Relaxed surfaces of Zr2O (P-3m1)

Miller indices refer to the conventional cell with roughly a = 3.2 Å, c = 5.2 Å. A slab's termination, or an adsorbate's site, needn't be the most stable one. Unless it was free, the lattice is the bulk crystal's, which may come from another functional.

A (01-12) slab (8 O and 16 Zr atoms), relaxed in r2SCAN with the first 9 atoms held:
24
Lattice="3.2754 0 0 0 7.6928 0 0 0 29.9746" pbc="T T F"
Zr 0 0.187 12.896
O 1.638 6.276 13.247
Zr 0 4.672 13.599
Zr 1.638 2.279 14.811
O 0 0.675 15.163
Zr 1.638 6.764 15.515
Zr 0 4.371 16.727
O 1.638 2.767 17.079
Zr 0 1.163 17.431
O 0 7.252 7.679
Zr 1.638 6.093 7.95
O 1.638 2.03 9.308
Zr 0 3.6 9.257
Zr 0 0.518 9.693
Zr 1.638 5.834 10.986
O 0 4.227 11.382
Zr 1.638 2.565 11.653
Zr 1.638 6.479 18.667
O 0 4.826 18.978
Zr 1.638 3.197 19.332
Zr 0 0.841 20.63
O 1.638 7.001 20.971
Zr 0 5.39 21.116
Zr 1.638 3.059 22.347

A (03-32) slab (24 O and 48 Zr atoms), relaxed in r2SCAN:
72
Lattice="6.5509 0 0 0 16.5868 0 0 0 25.6621" pbc="T T F"
O 0 0.376 7.671
Zr 1.638 1.581 8.012
Zr 4.913 1.581 8.012
Zr 0 4.255 8.132
Zr 3.275 4.354 8.056
O 1.612 5.823 8.253
O 4.939 5.823 8.253
Zr 1.64 10.07 8.938
Zr 4.911 10.07 8.938
Zr 0 7.294 8.963
Zr 3.275 7.301 8.965
O 0 11.587 9.07
O 3.275 11.598 9.089
Zr 0 15.875 9.566
Zr 1.614 13.093 9.746
Zr 4.937 13.093 9.746
Zr 3.275 15.989 9.802
O 1.593 0.961 10.131
O 4.958 0.961 10.131
Zr 3.275 2.538 10.604
Zr 0 2.53 10.656
Zr 1.641 5.257 10.657
Zr 4.91 5.257 10.657
O 0 6.839 11.16
O 3.275 6.832 11.167
Zr 0 11.098 11.449
Zr 3.275 11.096 11.458
Zr 1.64 8.426 11.56
Zr 4.911 8.426 11.56
O 1.646 12.685 11.939
O 4.905 12.685 11.939
Zr 0 14.302 12.318
Zr 3.275 14.304 12.334
Zr 1.627 0.372 12.37
Zr 4.924 0.372 12.37
O 0 1.925 12.836
O 3.275 1.956 12.826
Zr 1.648 3.509 13.292
Zr 4.903 3.509 13.292
Zr 0 6.164 13.328
Zr 3.275 6.166 13.344
O 1.63 7.783 13.723
O 4.921 7.783 13.723
Zr 1.635 12.042 14.102
Zr 4.916 12.042 14.102
Zr 0 9.371 14.205
Zr 3.275 9.369 14.213
O 0 13.636 14.496
O 3.275 13.628 14.502
Zr 3.275 1.351 15.006
Zr 1.635 15.211 15.005
Zr 4.916 15.211 15.005
Zr 0 1.343 15.058
O 1.683 2.92 15.531
O 4.868 2.92 15.531
Zr 0 4.479 15.86
Zr 1.661 7.375 15.916
Zr 4.89 7.375 15.916
Zr 3.275 4.593 16.096
O 0 8.87 16.573
O 3.275 8.881 16.592
Zr 1.635 10.398 16.724
Zr 4.915 10.398 16.724
Zr 0 13.167 16.697
Zr 3.275 13.173 16.699
O 1.663 14.645 17.409
O 4.887 14.645 17.409
Zr 3.275 16.213 17.53
Zr 1.637 2.3 17.65
Zr 4.913 2.3 17.65
Zr 0 16.114 17.606
O 3.275 3.505 17.991

A (11-23) slab (10 O and 20 Zr atoms), relaxed in r2SCAN:
30
Lattice="5.6732 0 0 2.8366 7.1507 0 0 0 26.244" pbc="T T F"
Zr 1.952 0.923 7.67
O 5.856 6.242 7.779
Zr 6.579 4.051 8.222
Zr 7.608 7.029 8.75
O 2.714 4.924 8.959
Zr 3.735 2.858 9.229
Zr 4.703 5.785 9.754
O 5.74 3.712 10.216
Zr 0.945 1.662 10.438
Zr 7.551 4.773 11.105
O 2.836 2.667 11.324
Zr 3.757 0.539 11.59
Zr 4.726 3.633 12.229
O 5.626 1.535 12.524
Zr 3.779 6.592 12.78
Zr 1.894 2.482 13.464
O 2.884 0.389 13.72
Zr 6.621 5.442 14.015
Zr 4.753 1.385 14.654
O 2.837 6.408 14.92
Zr 3.795 4.301 15.139
Zr 1.892 0.262 15.806
O 5.606 5.362 16.028
Zr 6.644 3.29 16.49
Zr 7.612 6.216 17.015
O 2.959 4.15 17.285
Zr 3.738 2.045 17.494
Zr 4.768 5.023 18.022
O 5.491 2.832 18.465
Zr 0.884 1.001 18.574

A (12-32) slab (22 O and 44 Zr atoms), relaxed in r2SCAN:
66
Lattice="6.1418 0 0 -0.8454 15.8612 0 0 0 25.9016" pbc="T T F"
O 5.932 0.344 7.659
Zr 4.137 1.292 7.813
Zr 0.702 9.045 7.887
O 5.125 3.096 8.349
Zr 1.034 1.908 8.42
O 1.695 10.917 8.427
Zr 3.76 9.899 8.468
Zr 3.249 4.208 8.799
Zr -0.237 11.972 8.805
Zr 0.147 4.821 9.376
Zr 2.825 12.699 9.405
O 0.835 13.831 9.408
O 4.292 5.993 9.487
Zr 5.053 15.044 9.459
Zr 2.377 7.222 9.682
Zr 2.02 15.694 10.18
Zr 5.485 7.786 10.252
O 0.894 1.022 10.416
O 3.557 8.985 10.525
Zr 5.032 2.233 10.672
Zr 1.538 10.121 10.716
Zr 1.999 2.919 11.279
Zr 4.656 10.823 11.358
O 0.019 4.077 11.509
O 2.669 11.987 11.536
Zr 0.641 13.114 11.627
Zr 4.151 5.205 11.663
Zr 1.15 5.941 12.25
Zr 3.81 13.861 12.227
O 1.76 14.991 12.41
O 5.263 7.064 12.493
Zr 0.611 0.278 12.56
Zr 3.267 8.21 12.684
Zr 3.748 0.968 13.218
Zr 0.262 8.899 13.341
O 1.753 2.114 13.409
O 4.41 10.048 13.492
Zr 5.865 3.237 13.652
Zr 2.36 11.178 13.674
Zr 2.864 3.973 14.239
Zr -0.613 11.925 14.274
O 0.855 5.101 14.393
O 3.501 13.052 14.366
Zr 1.513 14.216 14.544
Zr 5.016 6.259 14.623
Zr 1.983 6.945 15.23
Zr 4.632 14.918 15.186
O 3.458 0.193 15.377
O -0.021 8.156 15.486
Zr 1.53 1.392 15.649
Zr 4.15 9.345 15.721
Zr 4.638 1.956 16.219
O 2.723 3.185 16.414
Zr 1.117 9.995 16.443
Zr 0.727 4.357 16.526
O 5.335 11.208 16.493
Zr 3.345 12.34 16.496
Zr 3.766 4.97 17.102
Zr 0.265 13.067 17.096
Zr 2.41 15.14 17.433
Zr -0.16 7.27 17.482
O 4.475 14.122 17.474
O 1.89 6.082 17.553
Zr 0.172 0.133 18.014
Zr 2.878 7.886 18.088
O 1.083 8.834 18.243

A (12-34) slab (13 O and 26 Zr atoms), relaxed in r2SCAN:
39
Lattice="7.6928 0 0 -3.5089 7.5891 0 0 0 25.4175" pbc="T T F"
Zr -0.164 5.118 7.673
O 1.899 5.477 7.775
Zr 4.336 5.514 8.232
O 7.592 0.126 8.441
Zr 1.901 7.47 8.456
Zr 2.198 0.1 8.933
Zr -0.184 2.268 9.165
O 2.026 2.306 9.379
Zr 4.276 2.536 9.682
Zr 1.982 4.545 9.876
O 4.286 4.79 10.32
Zr -1.163 4.875 10.499
Zr 4.009 6.979 10.811
O -1.392 7.15 11.101
Zr 0.9 7.253 11.312
Zr 1.855 1.804 11.651
O 4.155 1.896 11.858
Zr 6.46 2.068 12.102
Zr 3.961 4.167 12.446
O -1.417 4.315 12.709
Zr 0.898 4.464 12.972
Zr -1.601 6.562 13.316
O 0.704 6.735 13.56
Zr 3.004 6.827 13.767
Zr 3.959 1.378 14.106
O 6.251 1.481 14.317
Zr 0.849 1.652 14.607
Zr -1.671 3.755 14.919
O 0.573 3.841 15.098
Zr 2.877 4.086 15.542
Zr 0.582 6.095 15.735
O 2.833 6.324 16.038
Zr -2.65 6.363 16.252
Zr 6.169 0.941 16.484
O 0.776 0.915 16.977
Zr 2.958 1.16 16.961
Zr 0.522 3.116 17.186
O 2.959 3.153 17.642
Zr 5.023 3.513 17.745

A (10-11) slab (6 O and 12 Zr atoms), relaxed in r2SCAN with the first 6 atoms held:
18
Lattice="3.2754 0 0 1.6377 5.9194 0 0 0 28.9219" pbc="T T F"
O 1.638 3.201 12.479
Zr 1.638 1.116 13.496
Zr 3.275 3.926 13.953
O 3.275 1.841 14.969
Zr 1.638 5.676 15.985
Zr 1.638 2.567 16.442
O 1.638 5.785 7.732
Zr 1.638 3.897 8.641
Zr 1.638 0.728 8.718
O 3.275 4.605 10.007
Zr 3.275 2.449 11.013
Zr 1.638 5.283 11.422
O 1.638 0.489 17.447
Zr 3.275 4.335 18.503
Zr 3.275 1.214 18.945
O 1.638 5.049 19.928
Zr 1.638 2.981 20.92
Zr 3.275 5.696 21.313

A (11-21) slab (20 O and 40 Zr atoms), relaxed in r2SCAN:
60
Lattice="5.6732 0 0 0 10.895 0 0 0 30.6196" pbc="T T F"
O 0.331 10.828 7.806
Zr 1.854 1.279 8.056
Zr 4.632 6.71 8.093
Zr 0.923 9.019 8.7
Zr 3.926 3.653 8.785
O 5.654 5.066 9.113
O 2.777 10.544 9.105
Zr 4.723 0.81 9.343
Zr 1.907 6.169 9.466
Zr 0.952 3.205 10.188
Zr 3.746 8.652 10.167
O 0.003 9.874 10.523
O 2.836 4.443 10.628
Zr 1.883 0.312 11.074
Zr 4.707 5.745 11.057
Zr 3.809 2.688 11.786
Zr 0.962 8.131 11.778
O 0.022 3.967 12.212
O 2.845 9.428 12.173
Zr 1.896 5.237 12.603
Zr 4.732 10.695 12.566
Zr 3.78 7.661 13.334
Zr 0.947 2.202 13.356
O 5.66 8.927 13.74
O 2.842 3.476 13.751
Zr 1.884 10.198 14.148
Zr 4.728 4.761 14.164
Zr 3.781 1.694 14.906
Zr 0.947 7.153 14.896
O 5.665 2.983 15.309
O 2.845 8.436 15.311
Zr 1.89 4.265 15.723
Zr 4.729 9.724 15.714
Zr 0.953 1.221 16.472
Zr 3.782 6.658 16.456
O 2.85 2.492 16.879
O 5.668 7.943 16.868
Zr 4.729 3.758 17.285
Zr 1.889 9.217 17.263
Zr 0.941 6.181 18.017
Zr 3.778 0.724 18.053
O 5.664 1.991 18.447
O 2.814 7.452 18.408
Zr 1.875 3.288 18.841
Zr 4.701 8.731 18.834
Zr 0.954 0.212 19.546
Zr 3.803 5.674 19.563
O 0.001 6.976 19.991
O 2.834 1.545 20.097
Zr 1.885 8.213 20.432
Zr 4.764 2.767 20.453
Zr 0.93 5.25 21.154
Zr 3.787 10.609 21.276
O 0.06 0.875 21.515
O 2.856 6.353 21.506
Zr 4.584 7.766 21.835
Zr 1.914 2.4 21.92
Zr 3.878 4.709 22.527
Zr 0.982 10.14 22.563
O 2.505 0.591 22.814

A (30-32) slab (24 O and 48 Zr atoms), relaxed in r2SCAN:
72
Lattice="3.2754 0 0 0 33.1737 0 0 0 25.6922" pbc="T T F"
Zr 1.638 5.584 7.676
Zr 0 2.956 7.755
O 0 26.344 8.198
O 0 9.659 8.358
Zr 0 16.382 8.434
Zr 1.638 13.752 8.498
Zr 1.638 30.439 8.54
Zr 0 33.132 8.585
O 1.638 3.812 9.037
O 1.638 20.475 9.113
Zr 1.638 27.418 9.103
Zr 0 7.737 9.198
Zr 1.638 10.662 9.168
Zr 0 24.649 9.327
O 0 14.57 9.784
Zr 1.638 18.523 9.948
Zr 0 21.445 9.913
O 0 31.248 9.854
Zr 1.638 1.95 10.343
Zr 0 4.771 10.34
O 1.638 8.82 10.57
O 1.638 25.492 10.556
Zr 0 12.672 11.07
Zr 1.638 15.525 11.069
Zr 0 29.336 11.108
Zr 1.638 32.147 11.175
O 0 19.609 11.32
O 0 2.909 11.69
Zr 0 9.742 11.938
Zr 1.638 23.472 11.863
Zr 0 26.352 11.889
Zr 1.638 6.9 11.954
O 1.638 13.662 12.405
O 1.638 30.239 12.487
Zr 0 17.652 12.683
Zr 1.638 20.51 12.678
Zr 0 0.99 13.014
Zr 1.638 3.848 13.01
O 0 24.435 13.205
O 0 7.838 13.287
Zr 0 14.6 13.738
Zr 1.638 11.758 13.754
Zr 1.638 28.321 13.803
Zr 0 31.202 13.829
O 1.638 18.591 14.002
O 1.638 1.891 14.373
Zr 0 22.527 14.517
Zr 0 5.976 14.623
Zr 1.638 8.828 14.622
Zr 1.638 25.337 14.584
O 0 12.68 15.122
O 0 29.182 15.136
Zr 0 19.55 15.349
Zr 1.638 16.729 15.352
Zr 0 2.977 15.744
Zr 1.638 0.055 15.779
O 1.638 23.426 15.838
O 1.638 6.93 15.908
Zr 1.638 30.025 16.365
Zr 0 10.838 16.524
Zr 1.638 13.763 16.494
O 0 1.025 16.579
Zr 0 27.256 16.589
O 0 17.688 16.655
Zr 1.638 21.542 17.107
Zr 0 7.748 17.195
Zr 0 24.235 17.152
Zr 1.638 5.118 17.258
O 1.638 11.841 17.334
O 1.638 28.33 17.495
Zr 1.638 18.544 17.937
Zr 0 15.916 18.016
